Relaxed structures from a DFT study of one He atom on free-standing graphene with a single C vacancy

They can include metastable forms, forms that only their symmetry keeps from distorting, and reference structures, such as a clean host or a free molecule. Many lattices were held, and may come from another functional. Learned potentials proposed many of the starting structures, and made any amorphous part.

A sheet (71 C and 1 He atoms, net moment 2 μB), relaxed in r2SCAN+rVV10:
72
Lattice="14.7365 0 0 -7.3683 12.7622 0 0 0 14" pbc="T T F"
C 4.915 0.017 4.495
C 7.361 0.001 4.494
C 2.461 0.054 4.495
C 0.153 1.282 4.494
C 4.948 1.433 4.495
C 7.387 1.421 4.494
C 9.838 1.406 4.494
C 12.304 1.377 4.493
C 2.532 1.461 4.495
C -1.135 1.985 4.494
C 1.278 2.104 4.495
C 6.169 2.139 4.495
C 8.618 2.127 4.494
C 11.085 2.104 4.494
C 3.732 2.154 4.495
C -1.177 3.456 4.494
C 1.249 3.527 4.495
C 8.619 3.549 4.494
C 11.077 3.526 4.494
C 3.715 3.568 4.495
C 6.166 3.559 4.495
C -2.419 4.204 4.494
C 0.017 4.215 4.494
C 2.473 4.248 4.495
C 4.937 4.272 4.495
C 7.391 4.267 4.494
C 9.849 4.252 4.494
C -2.445 5.644 4.494
C -0.002 5.646 4.494
C 2.456 5.662 4.495
C 4.925 5.686 4.494
C 7.383 5.689 4.494
C 9.835 5.678 4.494
C -3.679 6.384 4.494
C -1.228 6.363 4.494
C 1.22 6.362 4.494
C 3.682 6.374 4.494
C 6.151 6.4 4.494
C 8.607 6.403 4.494
C -3.703 7.822 4.494
C -1.244 7.789 4.494
C 1.208 7.781 4.494
C 3.666 7.785 4.494
C 6.137 7.816 4.494
C 8.593 7.829 4.494
C -2.471 8.516 4.494
C -0.02 8.496 4.494
C 2.432 8.49 4.494
C 4.889 8.492 4.494
C 7.365 8.548 4.494
C -4.937 8.565 4.494
C -2.479 9.937 4.494
C -0.025 9.917 4.494
C 2.42 9.905 4.494
C 4.864 9.899 4.493
C -4.963 10.014 4.494
C 7.345 9.966 4.494
C -1.249 10.637 4.494
C 1.2 10.623 4.494
C 3.643 10.611 4.493
C 6.086 10.613 4.493
C -3.709 10.669 4.494
C -6.217 10.786 4.494
C 1.207 12.043 4.494
C 3.637 12.024 4.493
C 6 11.972 4.493
C -3.689 12.08 4.495
C -1.236 12.058 4.494
C -6.181 12.253 4.494
C 2.432 12.75 4.494
C 4.866 12.726 4.493
He 13.792 0.857 9.507

A sheet (71 C and 1 He atoms, net moment 2 μB), relaxed in r2SCAN+rVV10:
72
Lattice="14.7365 0 0 -7.3683 12.7622 0 0 0 14" pbc="T T F"
C 6 11.972 5.448
C 4.915 0.017 5.475
C 7.36 0.002 5.472
C 2.461 0.055 5.474
C 0.153 1.282 5.47
C 4.947 1.433 5.476
C 7.387 1.421 5.473
C 9.838 1.406 5.467
C 12.304 1.377 5.463
C 2.531 1.461 5.476
C -1.135 1.985 5.467
C 1.277 2.104 5.474
C 6.168 2.139 5.475
C 8.618 2.127 5.47
C 11.084 2.104 5.466
C 3.731 2.155 5.477
C -1.177 3.456 5.47
C 1.249 3.527 5.474
C 8.618 3.549 5.471
C 11.077 3.526 5.469
C 3.714 3.568 5.476
C 6.165 3.56 5.475
C -2.42 4.204 5.47
C 0.016 4.215 5.472
C 2.472 4.248 5.475
C 4.936 4.272 5.475
C 7.391 4.267 5.473
C 9.848 4.253 5.47
C -2.446 5.644 5.471
C -0.002 5.646 5.472
C 2.456 5.662 5.474
C 4.924 5.687 5.473
C 7.382 5.689 5.471
C 9.834 5.678 5.47
C -3.679 6.384 5.47
C -1.229 6.364 5.472
C 1.219 6.362 5.473
C 3.681 6.374 5.472
C 6.151 6.4 5.471
C 8.606 6.403 5.47
C -3.703 7.822 5.471
C -1.245 7.79 5.472
C 1.207 7.782 5.471
C 3.665 7.785 5.469
C 6.137 7.817 5.467
C 8.592 7.829 5.469
C -2.472 8.516 5.472
C -0.02 8.497 5.471
C 2.431 8.49 5.469
C 4.889 8.493 5.466
C 7.364 8.548 5.466
C -4.938 8.565 5.47
C -2.48 9.937 5.472
C -0.026 9.917 5.471
C 2.42 9.905 5.466
C 4.863 9.899 5.461
C -4.964 10.015 5.47
C 7.344 9.967 5.463
C -1.249 10.637 5.473
C 1.2 10.623 5.469
C 3.643 10.612 5.462
C 6.086 10.613 5.456
C -3.71 10.669 5.472
C -6.218 10.787 5.467
C 1.207 12.044 5.469
C 3.636 12.025 5.461
C -3.689 12.08 5.474
C -1.237 12.058 5.474
C -6.182 12.254 5.469
C 2.431 12.75 5.466
C 4.866 12.726 5.456
He 6.88 12.444 8.552

A sheet (71 C and 1 He atoms, net moment 2 μB), relaxed in r2SCAN+rVV10:
72
Lattice="14.7365 0 0 -7.3683 12.7622 0 0 0 14" pbc="T T F"
He 6.894 12.458 5.437
C 4.915 0.016 8.538
C 7.36 0.001 8.541
C 2.461 0.054 8.539
C 0.153 1.282 8.543
C 4.948 1.433 8.537
C 7.387 1.421 8.54
C 9.838 1.406 8.545
C 12.304 1.377 8.549
C 2.531 1.461 8.538
C -1.135 1.985 8.545
C 1.278 2.104 8.539
C 6.168 2.139 8.538
C 8.618 2.126 8.542
C 11.085 2.104 8.546
C 3.732 2.154 8.537
C -1.177 3.456 8.542
C 1.249 3.527 8.539
C 8.618 3.549 8.541
C 11.077 3.526 8.543
C 3.715 3.568 8.537
C 6.165 3.559 8.538
C -2.419 4.203 8.542
C 0.017 4.215 8.54
C 2.472 4.248 8.538
C 4.936 4.272 8.538
C 7.391 4.267 8.54
C 9.848 4.252 8.542
C -2.445 5.644 8.541
C -0.002 5.646 8.54
C 2.456 5.662 8.54
C 4.924 5.686 8.54
C 7.383 5.689 8.541
C 9.835 5.678 8.541
C -3.679 6.384 8.541
C -1.229 6.363 8.541
C 1.219 6.362 8.54
C 3.681 6.373 8.541
C 6.151 6.4 8.542
C 8.607 6.403 8.542
C -3.703 7.822 8.541
C -1.245 7.789 8.541
C 1.208 7.781 8.542
C 3.665 7.785 8.544
C 6.137 7.816 8.545
C 8.592 7.829 8.543
C -2.472 8.516 8.541
C -0.02 8.496 8.542
C 2.432 8.49 8.544
C 4.889 8.492 8.547
C 7.364 8.548 8.546
C -4.937 8.565 8.542
C -2.48 9.937 8.54
C -0.025 9.917 8.542
C 2.42 9.905 8.546
C -4.964 10.014 8.542
C 7.344 9.966 8.549
C -1.249 10.637 8.54
C 1.2 10.623 8.544
C -3.71 10.669 8.54
C -6.218 10.786 8.545
C 1.207 12.043 8.544
C -3.689 12.08 8.539
C -1.237 12.057 8.54
C -6.182 12.254 8.543
C 2.431 12.749 8.547
C 4.864 9.899 8.551
C 3.643 10.611 8.55
C 6.086 10.613 8.555
C 3.636 12.024 8.551
C 6 11.972 8.563
C 4.866 12.725 8.555
